Relaxed crystal structures

BiSb3S6 (P21/m), relaxed in r2SCAN+rVV10:
{"group": "P2_1/m", "cell": {"a": 11.314, "b": 3.868, "c": 11.591, "beta": 100.21}, "sites": [["Bi", "2e", 0.1803, 0.25, 0.0144], ["Sb", "2e", 0.3419, 0.25, 0.4112], ["Sb", "2e", 0.5783, 0.25, 0.1589], ["Sb", "2e", 0.9665, 0.25, 0.6916], ["S", "2e", 0.1245, 0.25, 0.4525], ["S", "2e", 0.2715, 0.25, 0.7945], ["S", "2e", 0.62, 0.25, 0.4437], ["S", "2e", 0.6159, 0.25, 0.9572], ["S", "2e", 0.7844, 0.25, 0.7751], ["S", "2e", 0.9591, 0.25, 0.1152]]}

BiSb3S6 (P21/m), relaxed in r2SCAN+rVV10:
{"group": "P2_1/m", "cell": {"a": 11.41, "b": 3.885, "c": 11.172, "beta": 90.72}, "sites": [["Bi", "2e", 0.0113, 0.25, 0.3292], ["Sb", "2e", 0.3521, 0.25, 0.5309], ["Sb", "2e", 0.5277, 0.25, 0.1722], ["Sb", "2e", 0.8484, 0.25, 0.9553], ["S", "2e", 0.7044, 0.25, 0.3124], ["S", "2e", 0.5504, 0.25, 0.6229], ["S", "2e", 0.8761, 0.25, 0.5572], ["S", "2e", 0.2071, 0.25, 0.194], ["S", "2e", 0.0491, 0.25, 0.8763], ["S", "2e", 0.3769, 0.25, 0.9375]]}
